Relaxed point defects in Hf3GaN (Cmcm)

Each is one defect in a periodic cell, named by the atoms that it adds and removes. Nearby atoms may have rearranged, and its site needn't be the most stable one. Unless it was free, the lattice is the bulk crystal's, which may come from another functional.

One Ga vacancy (Ga11Hf36N12), relaxed in r2SCAN:
59
Lattice="-10.0136 0 0 5.0068 5.6186 8.7037 0 22.4745 17.4074" pbc="T T T"
Ga -8.304 2.78 2.176
Ga -5.007 2.762 2.176
Ga -1.71 2.78 2.176
Hf -6.68 4.193 3.938
Hf -3.333 4.193 3.938
Hf 0 4.181 3.916
N -8.343 5.618 4.36
N -1.671 5.618 4.36
Hf -1.675 5.034 6.547
Hf 1.675 5.034 6.547
Hf -5.007 5.091 6.533
Hf 0 7.044 8.293
Hf -6.684 7.059 8.293
Hf -3.33 7.059 8.293
Hf -5.007 9.799 9.14
Hf -1.674 9.812 9.118
Hf 1.674 9.812 9.118
Hf 0 11.821 10.88
Hf -6.602 11.877 10.88
Hf -3.412 11.877 10.88
Ga -8.33 13.999 10.88
Ga -1.683 13.999 10.88
Hf -6.627 15.394 12.572
Hf -3.387 15.394 12.572
Hf 0 15.394 12.641
N -8.325 16.829 13.046
N -1.688 16.829 13.046
N 0 11.256 13.053
Hf -5.007 12.641 13.533
Hf -1.702 12.695 13.457
Hf 1.702 12.695 13.457
Ga -3.353 14.105 15.248
Ga 0 14.064 15.227
Ga 3.353 14.105 15.248
Hf -5.007 16.329 15.226
Hf -1.675 16.272 15.212
Hf 1.675 16.272 15.212
Hf 0 18.26 16.93
Hf -6.708 18.314 17.006
Hf -3.305 18.314 17.006
N -5.007 16.875 17.41
N -1.671 16.855 17.399
N 1.671 16.855 17.399
N -6.695 22.448 17.417
N -3.318 22.448 17.417
N 0 22.484 17.429
Hf -5.007 21.013 17.822
Hf -1.62 21.013 17.891
Hf 1.62 21.013 17.891
Hf -6.67 23.011 19.583
Hf -3.343 23.011 19.583
Hf 0 23.107 19.583
N 0 22.484 21.737
Hf -5.007 23.9 22.17
Hf -1.677 23.915 22.17
Hf 1.677 23.915 22.17
Ga -3.353 25.342 23.919
Ga 0 25.301 23.94
Ga 3.353 25.342 23.919

One N vacancy (Ga12Hf36N11), relaxed in r2SCAN:
59
Lattice="-10.0136 0 0 5.0068 5.6186 8.7037 0 22.4745 17.4074" pbc="T T T"
N -6.632 0 0
N -3.381 0 0
Ga -8.347 2.786 2.188
Ga -5.007 2.781 2.183
Ga -1.666 2.786 2.188
Hf 0 4.176 3.95
Hf -6.672 4.178 3.966
Hf -3.342 4.178 3.966
N -8.343 5.621 4.361
N -5.007 5.622 4.382
N -1.671 5.621 4.361
Hf -1.677 5.063 6.536
Hf 1.677 5.063 6.536
Hf -5.007 5.082 6.575
Ga -5.007 8.434 6.558
Hf -6.76 7.089 8.305
Hf -3.254 7.089 8.305
Hf 0 7.068 8.288
N -6.671 11.237 8.704
N -3.343 11.237 8.704
N 0 11.237 8.704
Hf -5.007 9.777 9.105
Hf -1.679 9.788 9.104
Hf 1.679 9.788 9.104
Hf -6.664 11.798 10.883
Hf -3.35 11.798 10.883
Hf 0 11.766 10.886
Ga -8.354 13.994 10.892
Ga -1.659 13.994 10.892
Hf 0 15.417 12.641
Hf -6.679 15.4 12.654
Hf -3.334 15.4 12.654
Hf -5.007 12.676 13.47
Hf -1.673 12.693 13.457
Hf 1.673 12.693 13.457
Ga -3.348 14.099 15.219
Ga 3.348 14.099 15.219
Hf -5.007 16.327 15.225
Hf -1.657 16.295 15.228
Hf 1.657 16.295 15.228
Hf -6.686 18.305 17.007
Hf -3.328 18.305 17.007
Hf 0 18.316 17.006
Hf -5.007 21.025 17.823
Hf -1.753 21.004 17.806
Hf 1.753 21.004 17.806
Hf 0 23.011 19.536
Ga 0 19.659 19.553
Hf -6.684 23.03 19.576
Hf -3.329 23.03 19.576
N -3.336 22.472 21.75
N 0 22.471 21.729
N 3.336 22.472 21.75
Hf -1.665 23.915 22.145
Hf 1.665 23.915 22.145
Hf -5.007 23.917 22.161
Ga -3.341 25.307 23.923
Ga 0 25.312 23.928
Ga 3.341 25.307 23.923
